Relaxed structures from a DFT study of these cases, among others:
- the reaction Sn(NMe2)* + F* + HNMe2(g) → Sn(NMe2)2* + HF(g) at a top Sn atom (originally bonded to 6 F) on SnF4(001)
- the reaction Sn(NMe2)2* + 2 F* → Sn vacancy + SnF2(NMe2)2(g) at a top Sn atom (originally bonded to 6 F) on SnF4(001)
- the reaction Sn* + 4 F* → Sn vacancy + SnF4(g) at a top Sn atom (originally bonded to 6 F) on SnF4(001)
- the reaction Sn* + 4 F* + 2 HNMe2(g) → Sn vacancy + SnF2(NMe2)2(g) + 2 HF(g) at a top Sn atom (originally bonded to 6 F) on SnF4(001)
- the etch reaction SnF4(s) + 2 HNMe2(g) → SnF2(NMe2)2(g) + 2 HF(g) of bulk SnF4 (I4/mmm)
- the reaction Sn(NMe2)* + F* + Ga(NMe2)3(g) → Sn(NMe2)2* + GaF(NMe2)2(g) at a top Sn atom (originally bonded to 6 F) on SnF4(001)
- the reaction Sn* + 4 F* + 2 Ga(NMe2)3(g) → Sn vacancy + SnF2(NMe2)2(g) + 2 GaF(NMe2)2(g) at a top Sn atom (originally bonded to 6 F) on SnF4(001)
- a top Sn atom (originally bonded to 6 F) carrying 1 NMe2 (the surface has 1 F fewer) on SnF4(001)

They can include metastable forms and reference structures, such as a clean host or a free molecule. Learned potentials proposed many of the starting structures, and made any amorphous part.

A slab (C4F118H12N2Sn30), relaxed in r2SCAN+rVV10 with the first 40 atoms held:
166
Lattice="12.8433 0 0 0.0001 12.8432 0 0 0 30" pbc="T T F"
F 6.421 -0.001 6
F 2.568 1.284 6
F 11.558 2.568 6
F 7.705 3.852 6
F 3.853 5.136 6
F 0 6.421 6
F 8.99 7.705 6
F 5.137 8.99 6
F 1.284 10.274 6
F 10.274 11.558 6
Sn 6.421 -0.001 7.871
F 4.495 0.642 7.851
F 10.916 0.641 7.852
Sn 2.568 1.284 7.872
F 0.641 1.926 7.852
F 7.064 1.926 7.851
Sn 11.558 2.568 7.872
F 3.21 3.21 7.852
F 9.632 3.211 7.852
Sn 7.705 3.852 7.872
F 5.779 4.495 7.852
F 12.201 4.494 7.852
Sn 3.852 5.137 7.872
F 1.926 5.779 7.852
F 8.348 5.779 7.852
Sn -0.001 6.421 7.871
F 4.495 7.063 7.851
F 10.916 7.063 7.852
Sn 8.99 7.705 7.872
F 0.642 8.347 7.852
F 7.063 8.348 7.852
Sn 5.137 8.989 7.872
F 3.21 9.632 7.852
F 9.633 9.632 7.852
Sn 1.284 10.274 7.872
F 5.779 10.916 7.852
F 12.201 10.916 7.852
Sn 10.274 11.558 7.872
F 1.927 12.2 7.852
F 8.348 12.2 7.852
F 0.013 0.016 9.791
F 6.422 0 9.76
F 2.568 1.283 9.761
F 8.969 1.276 9.822
F 11.56 2.567 9.762
F 1.287 3.833 9.802
F 7.7 3.848 9.761
F 3.851 5.131 9.761
F 10.27 5.139 9.801
F 0.002 6.417 9.76
F 6.419 6.421 9.805
F 2.574 7.71 9.796
F 8.985 7.707 9.761
F 5.14 8.995 9.761
F 11.555 8.981 9.786
F 1.288 10.28 9.761
F 7.693 10.29 9.825
F 10.272 11.561 9.762
F 5.133 2.549 9.877
F 3.865 11.577 9.873
F 10.916 0.649 11.674
Sn 8.987 1.286 11.712
F 0.664 1.919 11.748
F 3.197 3.18 11.736
F 9.602 3.221 11.677
Sn 1.284 3.856 11.69
F 5.789 4.495 11.703
F 12.2 4.499 11.677
Sn 10.272 5.135 11.691
F 1.935 5.781 11.67
F 8.347 5.782 11.698
Sn 6.42 6.42 11.695
F 4.495 7.065 11.7
F 10.915 7.062 11.686
Sn 2.568 7.709 11.687
F 0.638 8.339 11.681
F 7.051 8.35 11.694
Sn 11.556 8.988 11.676
F 3.217 9.627 11.693
F 9.627 9.621 11.676
Sn 7.703 10.273 11.714
F 12.221 10.904 11.65
F 1.935 12.234 11.728
F 8.303 12.214 11.747
Sn 12.84 12.839 11.679
F 4.529 0.631 11.789
F 7.049 1.892 11.766
Sn 5.134 2.567 11.768
F 5.789 10.952 11.767
Sn 3.852 11.561 11.764
F 10.305 11.523 13.52
F 9 1.289 13.599
F 11.474 2.623 13.559
F 1.285 3.916 13.576
F 3.851 5.137 13.624
F 10.276 5.154 13.582
F 0.006 6.425 13.626
F 6.427 6.421 13.587
F 2.565 7.7 13.578
F 8.977 7.713 13.623
F 5.151 8.999 13.648
F 11.556 8.979 13.567
F 1.284 10.247 13.604
F 7.71 10.25 13.602
F 12.816 12.795 13.564
F 5.158 2.673 13.654
F 7.746 3.833 13.662
F 3.804 11.465 13.65
F 2.839 1.198 13.831
F 6.072 0.122 14.143
F 0.671 1.92 15.188
Sn 11.626 2.543 15.443
Sn 10.254 11.573 15.41
F 8.371 12.191 15.427
F 10.933 0.638 15.46
Sn 7.756 3.862 15.549
F 12.217 4.487 15.537
Sn 3.866 5.13 15.511
F 8.374 5.795 15.541
Sn 0.005 6.41 15.514
F 4.499 7.051 15.521
F 10.919 7.065 15.545
Sn 8.995 7.721 15.511
F 0.63 8.339 15.548
Sn 5.124 8.977 15.535
F 9.635 9.637 15.526
Sn 1.254 10.267 15.492
F 12.176 10.881 15.479
F 3.159 3.244 15.613
F 9.682 3.212 15.618
F 5.809 4.508 15.565
F 1.947 5.806 15.573
F 7.055 8.34 15.593
F 3.185 9.607 15.567
F 1.856 12.194 15.587
Sn 2.59 1.267 15.717
F 5.752 10.871 15.745
F 7.093 1.977 15.758
Sn 6.372 0.019 16.023
N 4.376 0.675 16.792
H 5.106 2.666 17.128
H 3.745 11.492 17.112
F 11.687 2.474 17.317
F 10.358 11.566 17.296
F 1.76 1.537 17.419
F 7.73 3.984 17.432
F 3.909 5.135 17.392
F 12.834 6.409 17.389
F 9.001 7.745 17.389
F 5.047 8.89 17.419
F 1.268 10.266 17.374
C 4.692 1.839 17.697
C 3.93 12.392 17.69
H 9.053 0.548 17.885
H 8.231 10.839 17.876
N 7.026 12.635 17.936
H 6.484 10.597 18.131
H 7.777 1.757 18.17
H 3.791 2.17 18.21
H 3.02 12.674 18.217
C 8.078 0.727 18.349
C 7.328 11.255 18.333
H 5.423 1.504 18.432
H 4.722 12.203 18.413
H 8.21 0.603 19.429
H 7.49 11.262 19.415

A molecule (C4F2H12N2Sn), relaxed in r2SCAN+rVV10:
21
C4F2H12N2Sn
Sn 0.191 0.573 0.826
F -0.044 0.127 2.683
F 0.873 2.37 0.916
N 1.426 -0.839 0.143
C 2.465 -1.342 1.028
C 1.836 -0.78 -1.25
H 3.391 -0.752 0.976
H 2.709 -2.372 0.746
H 2.115 -1.349 2.06
H 2.723 -0.15 -1.411
H 1.026 -0.398 -1.874
H 2.078 -1.791 -1.599
N -1.458 0.74 -0.286
C -2.264 1.944 -0.16
C -2.248 -0.456 -0.532
H -3.016 1.872 0.638
H -2.793 2.124 -1.103
H -1.628 2.807 0.039
H -2.788 -0.345 -1.479
H -2.991 -0.649 0.255
H -1.603 -1.332 -0.617
